Relaxed point defects in HfVO4 (P2/c)

Each is one defect in a periodic cell, named by the atoms that it adds and removes. Nearby atoms may have rearranged, and its site needn't be the most stable one. Unless it was free, the lattice is the bulk crystal's, which may come from another functional.

One V vacancy (Hf16O64V15, net moment 1 μB), relaxed in r2SCAN+U:
95
Lattice="0 -10.233 0 -9.6927 5.1165 0.4744 0.6932 -15.3496 -9.9792" pbc="T T T"
O -2.938 -20.119 -9.747
O -2.966 -15.016 -9.734
O -7.736 -20.268 -9.56
O -0.648 -23.298 -9.461
O -7.788 -15.068 -9.45
O -0.63 -18.293 -9.441
O -5.428 -18.337 -9.224
O -5.499 -13.199 -9.184
Hf -1.751 -21.858 -8.672
Hf -1.74 -16.633 -8.584
V -4.192 -19.444 -8.498
V -4.254 -14.33 -8.507
Hf -6.727 -11.521 -8.442
Hf -6.706 -16.75 -8.334
V -9.071 -14.312 -8.265
O -2.924 -18.309 -7.809
O -3.025 -13.21 -7.775
O -7.818 -13.189 -7.554
O -0.663 -20.159 -7.538
O -7.804 -7.955 -7.536
O -0.658 -15.142 -7.386
O -3.14 -15.689 -7.264
O -5.504 -14.999 -7.241
O -3.164 -10.56 -7.197
O -5.486 -9.888 -7.244
O -0.626 -17.541 -6.926
O -7.969 -15.627 -6.941
O -0.822 -12.388 -6.915
O -7.895 -10.617 -6.883
O -5.545 -17.511 -6.712
O -5.556 -12.345 -6.682
V 0.433 -11.28 -6.263
Hf -1.944 -14.061 -6.194
Hf -1.972 -8.915 -6.122
Hf -6.947 -8.826 -6.063
V -4.386 -16.344 -6.007
V -4.422 -11.244 -5.997
Hf -6.869 -14.042 -5.873
V -9.245 -11.141 -5.84
O -3.288 -12.328 -5.285
O -3.131 -7.245 -5.315
O -8.119 -12.404 -5.056
O -0.744 -15.731 -4.95
O -0.859 -10.584 -5.012
O -8.02 -7.261 -5.012
O -3.288 -14.995 -4.773
O -3.357 -9.839 -4.77
O -5.588 -10.677 -4.684
O -5.674 -5.492 -4.74
O -0.991 -13.235 -4.488
O -8.145 -9.922 -4.532
O -8.167 -4.792 -4.495
O -0.992 -8.119 -4.44
O -5.858 -13.245 -4.203
O -5.711 -8.151 -4.236
V 0.255 -14.338 -3.728
V 0.255 -9.236 -3.734
Hf -2.104 -11.603 -3.58
Hf -2.135 -6.453 -3.649
V -4.59 -9.211 -3.509
V -4.594 -4.132 -3.506
Hf -7.065 -11.599 -3.432
Hf -7.043 -6.432 -3.358
O -3.45 -8.154 -2.794
O -3.348 -3.015 -2.819
O -8.176 -8.125 -2.59
O -1.052 -9.922 -2.51
O -1.017 -4.815 -2.544
O -8.181 -2.998 -2.544
O -3.594 -10.678 -2.332
O -5.831 -9.846 -2.268
O -3.49 -5.496 -2.283
O -5.87 -4.766 -2.245
O -8.39 -5.499 -2.064
O -1.113 -12.446 -1.997
O -1.136 -7.273 -2.007
O -8.314 -0.348 -2.006
O -6.019 -7.25 -1.713
O -5.876 -2.093 -1.748
V 0.063 -11.198 -1.153
Hf -2.288 -3.8 -1.16
Hf -2.196 -8.841 -0.952
V -4.764 -6.122 -1.011
V -4.749 -1.023 -1.029
Hf -7.194 1.331 -0.878
Hf -7.248 -3.867 -0.814
V -9.589 -1.062 -0.751
O -3.6 -7.287 -0.31
O -3.61 -2.116 -0.324
O -1.18 -5.384 -0.085
O -8.333 -2.166 -0.107
O -1.293 -0.385 -0.113
O -8.444 2.891 -0.075
O -5.988 -0.328 0.174
O -5.975 -5.466 0.259
